Relaxed structures: C2/m MgV2O6(001) on Fm-3m ThO2(110)

4 cells of MgV2O6(001) on 3 of ThO2(110), with [010] along [1-1-2]; the film is strained by +4.8% and −1.3% in the plane and −0.5% along its normal. The learned potential PET-MAD placed the film on the substrate, for up to three pairs of terminations. DFT then relaxed up to 6 Å on each side of the interface, with the rest of the substrate held and the rest of the film rigid, and the same atoms of each slab alone.

The interface (12 Mg, 132 O, 30 Th and 24 V atoms), relaxed in r2SCAN+rVV10:
198
Lattice="3.9524 5.5896 0 -7.9049 5.5896 0 0 0 51.2" pbc="T T F"
O 0 1.472 6.755
O -3.952 4.104 6.758
O 0 4.104 6.758
O -3.952 7.061 6.755
O 0 7.061 6.755
O -3.952 9.694 6.758
Th -1.971 2.789 6.861
Th -5.923 8.378 6.861
Th -1.971 8.378 6.861
Th -3.951 5.585 8.532
Th 0.002 5.585 8.532
Th -3.951 11.175 8.532
O -1.974 1.411 8.657
O -1.976 4.168 8.658
O 1.977 4.168 8.658
O -5.926 7 8.657
O -1.974 7 8.657
O -1.976 9.758 8.658
O -0.001 1.395 10.632
O -3.953 4.188 10.63
O -0.001 4.188 10.63
O -3.954 6.985 10.632
O -0.001 6.985 10.632
O -3.953 9.777 10.63
Th -1.974 2.793 10.651
Th -5.927 8.383 10.651
Th -1.974 8.383 10.651
Th 0 0 12.601
O -1.976 1.397 12.601
O -5.929 4.192 12.601
O -1.976 4.192 12.601
O 1.976 4.192 12.601
Th -3.952 5.59 12.601
Th 0 5.59 12.601
O -5.929 6.987 12.601
O -1.976 6.987 12.601
O 0 1.397 14.577
Th -1.976 2.795 14.577
Th 1.976 2.795 14.577
O -3.952 4.192 14.577
O 0 4.192 14.577
O -3.952 6.987 14.577
O 0 6.987 14.577
Th -1.976 8.384 14.577
O -3.952 9.782 14.577
Th 0 0 16.554
O -1.976 1.397 16.554
O -5.929 4.192 16.554
O -1.976 4.192 16.554
O 1.976 4.192 16.554
Th -3.952 5.59 16.554
Th 0 5.59 16.554
O -5.929 6.987 16.554
O -1.976 6.987 16.554
O 0 1.397 18.53
Th -1.976 2.795 18.53
Th 1.976 2.795 18.53
O -3.952 4.192 18.53
O 0 4.192 18.53
O -3.952 6.987 18.53
O 0 6.987 18.53
Th -1.976 8.384 18.53
O -3.952 9.782 18.53
O -5.917 4.186 20.474
O -1.971 4.184 20.52
O 1.958 4.203 20.476
Th -3.95 5.579 20.48
Th 0.014 5.577 20.523
Th 3.935 5.579 20.481
O -5.936 6.974 20.524
O -1.934 6.974 20.505
O 1.939 7.005 20.517
O -3.929 9.701 22.349
O -3.963 4.138 22.395
O -0.129 1.359 22.511
Th 1.967 2.793 22.51
Th -1.992 2.853 22.52
O -0.029 4.135 22.472
O -3.852 6.934 22.497
Th -1.952 8.369 22.476
O 0.043 6.915 22.673
O 2.003 4.415 24.122
O -5.968 4.288 24.168
O -2.009 4.439 24.252
Th -4.059 5.565 24.342
O -5.935 6.916 24.287
Th -3.862 11.096 24.288
Th 0.009 5.47 24.532
O -1.882 7.247 24.83
O 1.934 7.002 25.02
O -4.647 3.733 26.308
O -0.379 2.857 26.412
O 1.249 5.097 26.634
O -3.458 6.255 26.567
V -1.84 7.771 26.599
O -0.113 0.249 26.683
V -1.362 1.351 26.699
O -0.791 6.739 27.329
V 0.905 3.596 27.392
V -3.905 4.839 27.454
O -5.712 8.17 27.63
O -2.76 8.593 27.757
O -2.512 4.136 27.913
O -2.005 1.467 28.273
O -4.975 5.348 28.683
O 0.168 4.003 28.851
Mg 0.193 6.112 29.13
Mg -2.791 10.104 29.208
Mg -4.978 7.342 29.277
Mg -1.708 3.233 29.402
O -6.857 6.701 29.934
O -4.659 9.482 29.919
O -1.72 5.432 29.993
O 0.172 8.09 29.952
O 1.223 5.402 30.865
O -3.819 6.804 30.888
O -1.869 9.515 30.932
O -0.902 2.564 31.062
V 2.47 4.421 31.328
V 0.441 1.635 31.402
V -2.517 5.863 31.372
V -0.531 8.621 31.37
O 1.662 2.888 31.958
O -3.279 4.285 31.958
O 3.638 5.682 31.958
O -1.302 7.08 31.958
O -1.025 4.804 32.635
O -5.966 6.202 32.635
O 0.951 7.599 32.635
O -3.99 8.996 32.635
V -1.797 3.252 33.219
V 0.179 6.046 33.219
V -4.762 7.444 33.219
V -2.785 10.239 33.219
O -0.515 2.271 33.649
O 1.461 5.065 33.649
O -3.48 6.463 33.649
O -1.503 9.258 33.649
O -2.504 3.791 34.645
O -0.528 6.586 34.645
O -5.468 7.984 34.645
O -3.492 10.778 34.645
Mg 0.468 1.645 35.322
Mg 2.445 4.44 35.322
Mg -2.496 5.837 35.322
Mg -0.52 8.632 35.322
O 0.472 3.69 35.995
O -4.468 5.087 35.995
O 2.448 6.485 35.995
O -2.492 7.882 35.995
O -1.518 5.21 36.998
O -6.459 6.607 36.998
O 0.458 8.004 36.998
O -4.482 9.402 36.998
V -0.234 4.226 37.422
V -5.175 5.624 37.422
V 1.742 7.021 37.422
V -3.199 8.418 37.422
O -1.005 2.677 38.006
O 0.971 5.472 38.006
O -3.969 6.87 38.006
O -1.993 9.664 38.006
O 1.248 3.196 38.683
O -3.692 4.594 38.683
O 3.224 5.991 38.683
O -1.716 7.389 38.683
V 0.466 1.652 39.28
V 2.442 4.447 39.28
V -2.499 5.844 39.28
V -0.522 8.639 39.28
O -1.194 4.917 39.738
O -6.135 6.314 39.738
O 0.782 7.711 39.738
O -4.159 9.109 39.738
O -0.271 2.175 40.68
O 1.705 4.97 40.68
O -3.236 6.368 40.68
O -1.259 9.162 40.68
Mg -0.226 4.235 41.405
Mg -5.166 5.633 41.405
Mg 1.75 7.03 41.405
Mg -3.19 8.428 41.405
O -2.064 3.442 42.205
O -0.088 6.237 42.205
O -5.029 7.634 42.205
O -3.053 10.429 42.205
O 0.801 3.512 42.996
O -4.14 4.909 42.996
O 2.777 6.307 42.996
O -2.164 7.704 42.996
V -2.89 4.027 43.542
V -0.914 6.822 43.542
V -5.854 8.22 43.542
V -3.878 11.014 43.542
O -1.722 5.298 44.225
O -6.662 6.695 44.225
O 0.254 8.092 44.225
O -4.686 9.49 44.225

The strained slab of C2/m MgV2O6(001) alone (12 Mg, 72 O and 24 V atoms), relaxed in r2SCAN+rVV10:
108
Lattice="3.9524 5.5896 0 -7.9049 5.5896 0 0 0 32" pbc="T T F"
O -0.868 2.404 7.111
O 1.108 5.199 7.111
O -3.833 6.596 7.111
O -1.857 9.391 7.111
V 0.308 3.668 7.788
V -4.632 5.065 7.788
V 2.285 6.462 7.788
V -2.656 7.86 7.788
O 1.562 2.781 8.321
O -3.379 4.178 8.321
O 3.538 5.576 8.321
O -1.402 6.973 8.321
O -0.503 4.242 9.137
O -5.444 5.639 9.137
O 1.473 7.037 9.137
O -3.467 8.434 9.137
Mg -2.36 3.458 9.924
Mg -0.384 6.253 9.924
Mg -5.324 7.65 9.924
Mg -3.348 10.445 9.924
O 0.65 1.327 10.643
O 2.627 4.122 10.643
O -2.314 5.519 10.643
O -0.338 8.314 10.643
O -1.395 2.78 11.591
O 0.581 5.575 11.591
O -4.36 6.973 11.591
O -2.384 9.768 11.591
V -0.089 1.85 12.044
V 1.887 4.645 12.044
V -3.053 6.042 12.044
V -1.077 8.837 12.044
O 1.107 3.1 12.637
O -3.833 4.498 12.637
O 3.084 5.895 12.637
O -1.857 7.293 12.637
O -1.58 5.017 13.314
O -6.52 6.414 13.314
O 0.396 7.812 13.314
O -4.544 9.209 13.314
V -2.352 3.464 13.898
V -0.376 6.259 13.898
V -5.316 7.657 13.898
V -3.34 10.451 13.898
O -1.07 2.483 14.328
O 0.907 5.278 14.328
O -4.034 6.676 14.328
O -2.058 9.47 14.328
O -3.058 4.004 15.325
O -1.082 6.799 15.325
O -6.023 8.196 15.325
O -4.046 10.991 15.325
Mg -0.086 1.858 16.001
Mg 1.89 4.652 16.001
Mg -3.05 6.05 16.001
Mg -1.074 8.845 16.001
O -0.082 3.903 16.675
O -5.023 5.3 16.675
O 1.894 6.697 16.675
O -3.047 8.095 16.675
O -2.072 5.422 17.677
O -7.013 6.82 17.677
O -0.096 8.217 17.677
O -5.037 9.614 17.677
V -0.789 4.439 18.101
V -5.729 5.836 18.101
V 1.188 7.234 18.101
V -3.753 8.631 18.101
O -1.559 2.89 18.685
O 0.417 5.685 18.685
O -4.524 7.082 18.685
O -2.547 9.877 18.685
O 0.694 3.409 19.363
O -4.247 4.806 19.363
O 2.67 6.204 19.363
O -2.27 7.601 19.363
V -0.089 1.865 19.959
V 1.887 4.659 19.959
V -3.053 6.057 19.959
V -1.077 8.852 19.959
O -1.749 5.129 20.418
O -6.689 6.527 20.418
O 0.227 7.924 20.418
O -4.713 9.321 20.418
O -0.826 2.388 21.359
O 1.15 5.183 21.359
O -3.79 6.58 21.359
O -1.814 9.375 21.359
Mg -0.78 4.448 22.084
Mg -5.721 5.845 22.084
Mg 1.196 7.243 22.084
Mg -3.744 8.64 22.084
O -2.619 3.655 22.884
O -0.642 6.449 22.884
O -5.583 7.847 22.884
O -3.607 10.642 22.884
O 0.246 3.724 23.675
O -4.694 5.122 23.675
O 2.223 6.519 23.675
O -2.718 7.917 23.675
V 1.496 2.843 24.221
V -3.445 4.24 24.221
V 3.472 5.637 24.221
V -1.468 7.035 24.221
O 0.688 1.318 24.904
O 2.664 4.113 24.904
O -2.276 5.51 24.904
O -0.3 8.305 24.904
